Relaxed surfaces of La3Bi3O11 (Pn-3)

Miller indices refer to the conventional cell with roughly a = 10.2 Å. A slab's termination, or an adsorbate's site, needn't be the most stable one. Unless it was free, the lattice is the bulk crystal's, which may come from another functional.

A (111) slab (24 Bi, 24 La and 88 O atoms), relaxed in r2SCAN with the first 64 atoms held:
136
Lattice="14.2239 0 0 7.1119 12.3182 0 0 0 27.9392" pbc="T T F"
Bi 13.044 4.787 11.554
Bi 17.78 8.903 11.554
Bi 11.848 10.947 11.554
O 14.224 2.993 11.731
O 9.704 10.822 11.731
O 18.744 10.822 11.731
La 0 0 11.846
O 5.647 3.26 11.92
O 8.577 3.26 11.92
O 7.112 5.798 11.92
O 12.226 6.798 11.932
O 16.447 7.189 11.932
O 13.998 10.649 11.932
O 9.145 0.366 12.319
O 2.856 4.216 12.319
O 9.335 7.737 12.319
O 4.854 0.496 12.688
O 11.368 3.956 12.688
O 5.114 7.867 12.688
O 11.966 1.043 13.075
O 2.033 1.434 13.075
O 7.338 9.841 13.075
La 7.112 2.002 13.262
La 5.289 5.158 13.262
La 8.934 5.158 13.262
O 14.224 5.219 13.305
O 11.632 9.709 13.305
O 16.816 9.709 13.305
Bi 15.404 3.425 13.481
Bi 9.488 9.584 13.481
Bi 17.78 11.628 13.481
O 14.224 8.212 13.627
O 7.112 4.106 14.312
Bi 3.556 0.69 14.458
Bi 11.848 2.734 14.458
Bi 5.932 8.893 14.458
O 4.52 2.61 14.634
O 9.704 2.61 14.634
O 7.112 7.099 14.634
La 12.401 7.16 14.677
La 16.046 7.16 14.677
La 14.224 10.317 14.677
O 13.998 2.477 14.864
O 19.303 10.884 14.864
O 9.37 11.275 14.864
O 16.221 4.451 15.251
O 9.968 8.363 15.251
O 16.482 11.822 15.251
O 12.001 4.582 15.62
O 18.48 8.102 15.62
O 12.191 11.953 15.62
O 7.338 1.669 16.007
O 4.889 5.129 16.007
O 9.109 5.52 16.007
O 14.224 6.52 16.019
O 12.759 9.058 16.019
O 15.689 9.058 16.019
La 0 0 16.093
O 2.592 1.496 16.208
O 11.632 1.496 16.208
O 7.112 9.325 16.208
Bi 9.488 1.372 16.385
Bi 3.556 3.416 16.385
Bi 8.292 7.531 16.385
O 0 0 8.073
Bi 6.03 0.66 8.631
Bi 10.637 4.893 8.631
Bi 4.668 6.766 8.631
O 11.763 6.789 9.039
O 16.687 6.793 9.039
O 14.222 11.055 9.039
La 14.372 2.169 9.134
La 8.916 11.106 9.134
La 19.384 11.362 9.134
O 5.315 2.616 9.173
O 9.301 3.294 9.173
O 6.721 6.407 9.173
O 10.07 0.032 9.6
O 2.104 3.581 9.6
O 9.161 8.705 9.6
O 12.174 3.842 9.801
O 19.034 8.622 9.801
O 11.464 12.173 9.801
La 7.112 4.106 10.137
O 1.539 0.808 10.27
O 12.755 0.929 10.27
O 7.042 10.582 10.27
O 7.215 1.091 10.386
O 4.449 5.525 10.386
O 9.672 5.703 10.386
Bi 16.564 5.422 10.518
O 14.477 5.81 10.458
Bi 10.638 7.581 10.518
O 12.017 9.194 10.458
O 16.178 9.632 10.458
Bi 15.47 11.633 10.518
La 10.403 2.145 10.855
La 3.768 2.237 10.855
La 7.165 7.937 10.855
La 14.224 8.212 11.211
La 7.112 4.106 16.729
La 14.171 4.381 17.084
La 17.568 10.082 17.084
La 10.933 10.174 17.084
Bi 5.866 0.685 17.421
Bi 10.698 4.737 17.421
Bi 4.772 6.896 17.421
O 5.158 2.686 17.481
O 9.319 3.124 17.481
O 6.859 6.508 17.481
O 11.664 6.615 17.553
O 16.887 6.794 17.553
O 14.121 11.228 17.553
O 14.294 1.736 17.669
O 8.581 11.39 17.669
O 19.797 11.51 17.669
La 14.224 8.212 17.802
O 9.871 0.145 18.138
O 2.302 3.697 18.138
O 9.162 8.476 18.138
O 12.175 3.613 18.339
O 19.231 8.737 18.339
O 11.266 12.286 18.339
La 1.952 0.956 18.805
La 12.42 1.213 18.805
O 14.615 5.911 18.767
O 12.035 9.024 18.767
O 16.021 9.702 18.767
La 6.964 10.15 18.805
O 7.114 1.263 18.9
O 4.649 5.526 18.9
O 9.573 5.529 18.9
Bi 16.668 5.552 19.309
Bi 10.698 7.426 19.309
Bi 15.305 11.659 19.309
O 0 0 19.866

A (100) slab (24 Bi, 24 La and 88 O atoms), relaxed in r2SCAN with the first 82 atoms held:
136
Lattice="10.0578 0 0 0 10.0578 0 0 0 36.4262" pbc="T T F"
O 7.543 7.543 12.033
Bi 7.543 2.514 12.339
O 7.519 0.335 12.53
O 7.568 4.694 12.53
O 0.654 7.519 12.849
O 4.375 7.568 12.849
La 5.029 0 13.184
La 0 5.029 13.184
O 5.683 2.49 13.519
O 9.403 2.539 13.519
O 2.49 5.364 13.839
O 2.539 9.723 13.839
Bi 2.514 7.543 14.03
O 2.514 2.514 14.335
La 6.255 6.255 14.41
La 8.832 8.832 14.41
O 8.579 6.507 14.663
O 6.507 8.579 14.663
O 0.335 0.654 15.723
O 4.694 0.654 15.674
Bi 2.514 0.846 15.699
O 7.543 1.151 15.699
Bi 5.874 2.514 15.699
Bi 9.212 2.514 15.699
O 7.543 3.878 15.699
Bi 2.514 4.183 15.699
O 0.335 4.375 15.674
O 4.694 4.375 15.723
O 1.151 7.543 15.699
O 3.878 7.543 15.699
O 6.507 6.507 16.735
O 8.579 8.579 16.735
La 8.832 6.255 16.987
La 6.255 8.832 16.987
O 2.514 2.514 17.062
Bi 2.514 7.543 17.368
O 2.539 5.364 17.559
O 2.49 9.723 17.559
O 5.683 2.539 17.878
O 9.403 2.49 17.878
La 0 0 18.213
La 5.029 5.029 18.213
O 4.375 7.519 18.548
O 0.654 7.568 18.548
O 7.568 0.335 18.867
O 7.519 4.694 18.867
Bi 7.543 2.514 19.059
La 3.803 1.226 19.439
La 1.226 3.803 19.439
O 7.543 7.543 19.364
O 1.478 1.478 19.692
O 3.55 3.55 19.692
O 6.18 2.514 20.728
O 8.907 2.514 20.728
O 5.364 5.683 20.703
Bi 7.543 5.874 20.728
O 2.514 6.18 20.728
Bi 0.846 7.543 20.728
Bi 4.183 7.543 20.728
O 2.514 8.907 20.728
Bi 7.543 9.212 20.728
O 9.723 9.403 20.703
O 9.723 5.683 20.752
O 5.364 9.403 20.752
O 3.55 1.478 21.764
O 1.478 3.55 21.764
La 1.226 1.226 22.016
La 3.803 3.803 22.016
O 7.543 7.543 22.091
Bi 7.543 2.514 22.396
O 7.519 0.335 22.588
O 7.568 4.694 22.588
O 0.654 7.519 22.907
O 4.375 7.568 22.907
La 5.029 0 23.242
La 0 5.029 23.242
O 5.683 2.49 23.577
O 9.403 2.539 23.577
O 2.49 5.364 23.896
O 2.539 9.723 23.896
Bi 2.514 7.543 24.088
O 2.514 2.514 24.393
O 9.608 2.451 8.074
La 0.032 0.193 8.547
O 0.83 8.009 8.725
Bi 7.579 2.631 8.878
O 7.764 0.294 9.041
O 7.884 4.729 9.101
O 7.205 7.552 9.417
La 0.941 3.766 9.579
O 1.569 1.326 9.744
La 3.994 1.267 9.741
O 3.33 3.415 9.701
Bi 4.197 7.426 10.63
O 8.871 2.486 10.672
Bi 7.46 5.899 10.68
Bi 0.914 7.609 10.7
Bi 7.492 9.181 10.701
O 6.12 2.508 10.753
O 9.677 5.89 10.84
O 2.422 6.107 10.814
O 5.432 9.543 10.841
O 9.656 9.362 10.911
O 2.501 8.939 11.049
O 5.427 5.614 11.139
O 1.348 3.514 11.804
O 3.561 1.508 11.864
La 3.762 3.945 11.893
La 1.258 1.161 12.11
La 6.287 6.19 24.316
La 8.791 8.974 24.533
O 8.59 6.537 24.562
O 6.377 8.543 24.623
O 0.398 0.585 25.287
O 7.53 3.91 25.377
O 4.627 4.333 25.515
O 4.648 0.861 25.586
O 7.451 1.079 25.612
O 0.403 4.514 25.585
Bi 2.431 0.871 25.746
Bi 5.943 2.58 25.726
Bi 2.463 4.153 25.725
O 1.091 7.537 25.673
Bi 9.226 2.397 25.796
O 3.842 7.514 25.754
La 9.023 6.296 26.685
O 6.598 6.355 26.682
O 8.358 8.444 26.725
La 5.97 8.795 26.847
O 2.176 2.523 27.009
O 2.855 9.758 27.325
O 2.735 5.323 27.386
Bi 2.55 7.66 27.548
O 5.859 2.98 27.701
La 5.061 5.222 27.879
O 4.579 7.48 28.352

A (110) slab (24 Bi, 24 La and 88 O atoms), relaxed in r2SCAN with the first 60 atoms held:
136
Lattice="10.0578 0 0 0 14.2239 0 0 0 30.0544" pbc="T T F"
O 7.519 4.256 12.674
O 2.539 11.368 12.674
O 1.151 0 12.899
O 3.878 0 12.899
O 6.507 1.465 12.899
La 8.832 1.822 12.899
La 5.029 3.556 12.899
La 1.226 5.289 12.899
O 3.55 5.647 12.899
O 6.18 7.112 12.899
O 8.907 7.112 12.899
O 3.55 8.577 12.899
La 1.226 8.934 12.899
La 5.029 10.668 12.899
La 8.832 12.401 12.899
O 6.507 12.759 12.899
O 2.539 2.856 13.125
O 7.519 9.968 13.125
Bi 7.543 5.932 14.079
Bi 2.514 13.044 14.079
O 8.579 0 14.365
O 1.478 7.112 14.365
La 6.255 0 14.722
La 3.803 7.112 14.722
O 5.683 5.079 14.897
O 9.403 5.114 14.932
O 0.654 12.226 14.932
O 4.375 12.191 14.897
O 4.694 2.258 15.122
O 5.364 9.37 15.122
O 0.335 2.223 15.158
O 9.723 9.335 15.158
Bi 2.514 2.376 15.275
Bi 7.543 9.488 15.275
O 7.543 2.592 15.491
O 2.514 4.52 15.491
O 2.514 9.704 15.491
O 7.543 11.632 15.491
O 2.49 0.226 15.756
O 7.568 7.338 15.756
La 0 0 16.455
Bi 5.874 3.556 16.455
Bi 9.212 3.556 16.455
La 0 7.112 16.455
Bi 0.846 10.668 16.455
Bi 4.183 10.668 16.455
O 2.49 6.886 17.155
O 7.568 13.998 17.155
O 2.514 2.592 17.419
O 7.543 4.52 17.419
O 7.543 9.704 17.419
O 2.514 11.632 17.419
Bi 2.514 4.736 17.635
Bi 7.543 11.848 17.635
O 0.335 4.889 17.753
O 4.694 4.854 17.788
O 5.364 11.966 17.788
O 9.723 12.001 17.753
O 9.403 1.998 17.979
O 0.654 9.109 17.979
O 0.573 5.029 8.14
O 9.485 12.141 8.14
Bi 7.392 2.272 8.22
Bi 2.666 9.384 8.22
O 9.481 2.078 8.431
O 0.577 9.19 8.431
O 7.469 4.497 8.495
O 2.589 11.609 8.495
O 2.306 2.358 8.686
O 7.752 9.47 8.686
O 7.329 0.236 8.999
O 2.729 7.348 8.999
Bi 3.957 3.54 9.329
Bi 6.101 10.652 9.329
Bi 0.715 3.462 9.359
La 0.422 6.918 9.416
Bi 9.343 10.574 9.359
La 9.635 14.03 9.416
O 7.792 6.776 10.258
O 2.266 13.888 10.258
O 7.236 2.577 10.373
O 2.438 4.483 10.409
O 2.822 9.689 10.373
O 7.62 11.595 10.409
Bi 7.456 4.696 10.491
Bi 2.602 11.808 10.491
O 9.627 4.589 10.818
O 5.375 4.891 10.837
O 0.431 11.701 10.818
O 4.683 12.003 10.837
O 4.219 2.051 10.913
O 5.839 9.163 10.913
O 0.66 2.014 11.034
La 3.889 7.101 11.031
O 9.398 9.126 11.034
La 6.169 14.213 11.031
O 1.459 7.084 11.518
O 8.599 14.196 11.518
Bi 2.454 1.151 11.689
Bi 7.604 8.263 11.689
O 5.844 1.957 17.926
O 4.213 9.069 17.926
La 3.961 -0.001 18.152
La 6.097 7.111 18.152
O 8.51 7.069 18.346
O 1.548 14.181 18.346
Bi 7.605 1.245 18.937
Bi 2.453 8.357 18.937
O 3.554 1.456 19.848
O 2.394 4.335 19.78
La 8.618 5.196 19.799
O 6.504 8.567 19.848
O 7.663 11.447 19.78
La 1.44 12.308 19.799
O 9.048 0.13 19.878
La 1.22 1.604 19.861
O 6.435 5.614 19.865
O 1.01 7.242 19.878
La 8.838 8.716 19.861
O 3.623 12.726 19.865
O 3.796 7.099 19.952
O 6.262 14.211 19.952
O 7.608 2.912 20.129
O 2.45 10.024 20.129
La 5.097 3.354 20.504
La 4.961 10.466 20.504
Bi 2.554 5.912 21.248
Bi 7.504 13.024 21.248
O 8.431 6.996 21.274
O 1.627 14.108 21.274
La 4.061 0.024 21.732
La 5.997 7.136 21.732
O 4.413 5.224 21.886
O 5.645 12.336 21.886
O 5.034 1.93 22.135
O 5.024 9.042 22.135
